Relaxed structures: monolayer BiOCl on ZrN(100)

The learned potential PET-MAD placed the sheet on the contact. DFT then relaxed the sheet and the contact's outer planes.

The sheet on a slab of the contact (Bi18Cl18N52O18Zr52), relaxed in r2SCAN+rVV10:
158
Lattice="11.5544 0 0 0 11.5544 0 0 0 29.3379" pbc="T T F"
N 0 0 7.096
N 4.444 0.889 7.096
N 8.888 1.778 7.096
N 1.778 2.666 7.096
N 6.222 3.555 7.096
N 10.666 4.444 7.096
N 3.555 5.333 7.096
N 7.999 6.222 7.096
N 0.889 7.11 7.096
N 5.333 7.999 7.096
N 9.777 8.888 7.096
N 2.666 9.777 7.096
N 7.11 10.666 7.096
Zr 2.222 0.444 7.246
Zr 6.666 1.333 7.246
Zr 11.11 2.222 7.246
Zr 4 3.111 7.246
Zr 8.444 4 7.246
Zr 1.333 4.888 7.246
Zr 5.777 5.777 7.246
Zr 10.221 6.666 7.246
Zr 3.111 7.555 7.246
Zr 7.555 8.444 7.246
Zr 0.444 9.332 7.246
Zr 4.888 10.221 7.246
Zr 9.332 11.11 7.246
N 2.222 0.444 9.393
N 6.666 1.333 9.393
N 11.11 2.222 9.393
N 4 3.111 9.393
N 8.444 4 9.393
N 1.333 4.888 9.393
N 5.777 5.777 9.393
N 10.221 6.666 9.393
N 3.111 7.555 9.393
N 7.555 8.444 9.393
N 0.444 9.332 9.393
N 4.888 10.221 9.393
N 9.332 11.11 9.393
Zr 0 0 9.474
Zr 4.444 0.889 9.474
Zr 8.888 1.778 9.474
Zr 1.778 2.666 9.474
Zr 6.222 3.555 9.474
Zr 10.666 4.444 9.474
Zr 3.555 5.333 9.474
Zr 7.999 6.222 9.474
Zr 0.889 7.11 9.474
Zr 5.333 7.999 9.474
Zr 9.777 8.888 9.474
Zr 2.666 9.777 9.474
Zr 7.11 10.666 9.474
Zr 2.222 0.444 11.704
Zr 6.666 1.333 11.704
Zr 11.11 2.222 11.704
Zr 4 3.111 11.704
Zr 8.444 4 11.704
Zr 1.333 4.888 11.704
Zr 5.777 5.777 11.704
Zr 10.221 6.666 11.704
Zr 3.111 7.555 11.704
Zr 7.555 8.444 11.704
Zr 0.444 9.332 11.704
Zr 4.888 10.221 11.704
Zr 9.332 11.11 11.704
N 0 0 11.805
N 4.444 0.889 11.805
N 8.888 1.778 11.805
N 1.778 2.666 11.805
N 6.222 3.555 11.805
N 10.666 4.444 11.805
N 3.555 5.333 11.805
N 7.999 6.222 11.805
N 0.889 7.11 11.805
N 5.333 7.999 11.805
N 9.777 8.888 11.805
N 2.666 9.777 11.805
N 7.11 10.666 11.805
N 2.221 0.452 14.001
Zr 4.448 0.892 13.956
N 6.668 1.321 14.019
Zr 8.897 1.789 14.013
N 11.118 2.223 14.002
Zr 1.778 2.666 14.017
N 3.992 3.11 14.002
Zr 6.213 3.544 14.013
N 8.442 4.012 14.019
Zr 10.662 4.44 13.956
N 1.335 4.881 14.002
Zr 3.551 5.337 13.956
N 5.785 5.755 13.967
Zr 8.024 6.228 14.001
N 10.244 6.673 13.967
Zr 0.9 7.101 14.013
N 3.123 7.557 14.019
Zr 5.339 7.974 14.001
Zr 9.771 8.913 14.001
N 0.432 9.331 14.02
Zr 2.655 9.786 14.013
N 4.866 10.214 13.967
Zr 7.085 10.66 14.001
N 9.325 11.133 13.966
Zr 0.004 11.551 13.957
N 7.555 8.444 14.069
Cl 9.407 2.557 16.732
Cl 1.779 2.67 16.749
Cl 5.706 2.784 16.733
Cl 1.664 6.597 16.732
Cl 1.891 10.299 16.733
Cl 9.236 6.474 16.787
Cl 5.581 6.77 16.785
Cl 9.531 10.129 16.788
Cl 5.876 10.424 16.786
Bi 3.727 0.739 18.319
Bi 7.568 0.738 18.34
Bi 11.401 0.724 18.318
Bi 3.711 4.619 18.319
Bi 7.545 4.605 18.34
Bi 11.386 4.604 18.318
Bi 7.556 8.449 18.349
Bi 11.4 8.438 18.34
Bi 3.712 8.46 18.34
O 1.784 0.739 19.485
O 9.495 0.728 19.541
O 5.644 0.755 19.53
O 3.711 2.676 19.484
O 7.556 2.671 19.547
O 11.401 2.666 19.484
O 1.774 4.603 19.484
O 5.617 4.614 19.541
O 9.469 4.588 19.53
O 3.695 6.536 19.53
O 11.39 6.51 19.54
O 1.779 8.449 19.547
O 3.722 10.388 19.541
O 11.417 10.361 19.53
O 7.537 6.52 19.584
O 9.485 8.43 19.584
O 5.627 8.467 19.584
O 7.575 10.378 19.584
Bi 1.779 2.671 20.782
Bi 5.63 2.675 20.822
Bi 9.482 2.668 20.822
Bi 1.775 6.523 20.822
Bi 5.628 6.531 20.847
Bi 9.474 6.52 20.847
Bi 1.782 10.375 20.822
Bi 5.638 10.377 20.847
Bi 9.485 10.367 20.847
Cl 3.689 0.773 22.174
Cl 7.565 0.768 22.199
Cl 11.435 0.763 22.174
Cl 3.677 4.58 22.174
Cl 7.546 4.575 22.199
Cl 11.423 4.571 22.174
Cl 7.556 8.448 22.223
Cl 11.43 8.439 22.199
Cl 3.683 8.457 22.199

The sheet on a slab of the contact (Bi18Cl18N65O18Zr65), relaxed in r2SCAN+rVV10:
184
Lattice="11.5544 0 0 0 11.5544 0 0 0 31.6635" pbc="T T F"
N 2.222 0.444 7.11
N 6.666 1.333 7.11
N 11.11 2.222 7.11
N 4 3.111 7.11
N 8.444 4 7.11
N 1.333 4.888 7.11
N 5.777 5.777 7.11
N 10.221 6.666 7.11
N 3.111 7.555 7.11
N 7.555 8.444 7.11
N 0.444 9.332 7.11
N 4.888 10.221 7.11
N 9.332 11.11 7.11
Zr 0 0 7.288
Zr 4.444 0.889 7.288
Zr 8.888 1.778 7.288
Zr 1.778 2.666 7.288
Zr 6.222 3.555 7.288
Zr 10.666 4.444 7.288
Zr 3.555 5.333 7.288
Zr 7.999 6.222 7.288
Zr 0.889 7.11 7.288
Zr 5.333 7.999 7.288
Zr 9.777 8.888 7.288
Zr 2.666 9.777 7.288
Zr 7.11 10.666 7.288
N 0 0 9.476
Zr 2.222 0.444 9.479
N 4.444 0.889 9.476
Zr 6.666 1.333 9.479
N 8.888 1.778 9.476
Zr 11.11 2.222 9.479
N 1.778 2.666 9.476
Zr 4 3.111 9.479
N 6.222 3.555 9.476
Zr 8.444 4 9.479
N 10.666 4.444 9.476
Zr 1.333 4.888 9.479
N 3.555 5.333 9.476
Zr 5.777 5.777 9.479
N 7.999 6.222 9.476
Zr 10.221 6.666 9.479
N 0.889 7.11 9.476
Zr 3.111 7.555 9.479
N 5.333 7.999 9.476
Zr 7.555 8.444 9.479
N 9.777 8.888 9.476
Zr 0.444 9.332 9.479
N 2.666 9.777 9.476
Zr 4.888 10.221 9.479
N 7.11 10.666 9.476
Zr 9.332 11.11 9.479
Zr 0 0 11.77
N 2.222 0.444 11.768
Zr 4.444 0.889 11.77
N 6.666 1.333 11.768
Zr 8.888 1.778 11.77
N 11.11 2.222 11.768
Zr 1.778 2.666 11.77
N 4 3.111 11.768
Zr 6.222 3.555 11.77
N 8.444 4 11.768
Zr 10.666 4.444 11.77
N 1.333 4.888 11.768
Zr 3.555 5.333 11.77
N 5.777 5.777 11.768
Zr 7.999 6.222 11.77
N 10.221 6.666 11.768
Zr 0.889 7.11 11.77
N 3.111 7.555 11.768
Zr 5.333 7.999 11.77
N 7.555 8.444 11.768
Zr 9.777 8.888 11.77
N 0.444 9.332 11.768
Zr 2.666 9.777 11.77
N 4.888 10.221 11.768
Zr 7.11 10.666 11.77
N 9.332 11.11 11.768
N 0 0 14.088
Zr 2.222 0.444 14.064
N 4.444 0.889 14.088
Zr 6.666 1.333 14.064
N 8.888 1.778 14.088
Zr 11.11 2.222 14.064
N 1.778 2.666 14.088
Zr 4 3.111 14.064
N 6.222 3.555 14.088
Zr 8.444 4 14.064
N 10.666 4.444 14.088
Zr 1.333 4.888 14.064
N 3.555 5.333 14.088
Zr 5.777 5.777 14.064
N 7.999 6.222 14.088
Zr 10.221 6.666 14.064
N 0.889 7.11 14.088
Zr 3.111 7.555 14.064
N 5.333 7.999 14.088
Zr 7.555 8.444 14.064
N 9.777 8.888 14.088
Zr 0.444 9.332 14.064
N 2.666 9.777 14.088
Zr 4.888 10.221 14.064
N 7.11 10.666 14.088
Zr 9.332 11.11 14.064
Zr 11.537 0.011 16.327
N 2.2 0.438 16.327
Zr 4.418 0.881 16.311
N 6.659 1.355 16.328
Zr 8.891 1.775 16.271
Zr 1.78 2.67 16.271
Zr 6.232 3.572 16.327
Zr 10.666 4.444 16.336
Zr 3.544 5.315 16.327
Zr 7.997 6.219 16.271
Zr 0.886 7.113 16.271
N 3.117 7.532 16.327
Zr 5.359 8.006 16.311
N 7.577 8.45 16.328
Zr 9.794 8.877 16.327
Zr 2.673 9.751 16.31
Zr 7.103 10.692 16.313
N 11.11 2.229 16.359
N 4.001 3.097 16.373
N 8.451 3.999 16.358
N 1.326 4.889 16.359
N 5.776 5.79 16.375
N 10.221 6.658 16.358
N 0.457 9.334 16.375
N 4.888 10.221 16.416
N 9.319 11.108 16.374
Cl 6.86 0.345 19.146
Cl 10.807 0.496 19.078
Cl 6.733 4.295 19.078
Cl 10.668 4.431 19.081
Cl 3.044 4.564 19.078
Cl 10.538 8.362 19.079
Cl 3.192 0.615 19.152
Cl 6.59 8.234 19.151
Cl 2.924 8.501 19.157
Bi 8.736 2.481 20.649
Bi 8.723 6.361 20.65
Bi 1.061 2.494 20.65
Bi 4.9 2.493 20.674
Bi 1.048 6.374 20.651
Bi 4.883 6.361 20.674
Bi 1.049 10.212 20.675
Bi 4.891 10.204 20.684
Bi 8.735 10.195 20.674
O 10.676 2.496 21.819
O 1.046 4.435 21.821
O 8.737 4.42 21.819
O 10.662 6.359 21.821
O 1.058 0.59 21.876
O 4.909 0.579 21.924
O 8.754 0.565 21.869
O 2.976 2.512 21.871
O 6.831 2.483 21.874
O 4.891 4.427 21.885
O 6.807 6.342 21.871
O 2.952 6.37 21.878
O 1.029 8.289 21.873
O 4.875 8.274 21.926
O 8.726 8.265 21.876
O 2.962 10.221 21.926
O 6.822 10.187 21.924
O 10.669 10.204 21.885
Bi 10.669 4.427 23.117
Bi 2.973 0.578 23.182
Bi 6.821 0.568 23.181
Bi 10.673 0.576 23.156
Bi 2.965 4.431 23.157
Bi 6.818 4.423 23.156
Bi 2.963 8.286 23.183
Bi 6.81 8.275 23.182
Bi 10.665 8.278 23.157
Cl 1.023 2.531 24.512
Cl 4.901 2.524 24.537
Cl 8.773 2.518 24.511
Cl 1.01 6.335 24.512
Cl 4.884 6.328 24.538
Cl 8.759 6.322 24.512
Cl 1.016 10.213 24.538
Cl 8.766 10.197 24.537
Cl 4.892 10.204 24.562
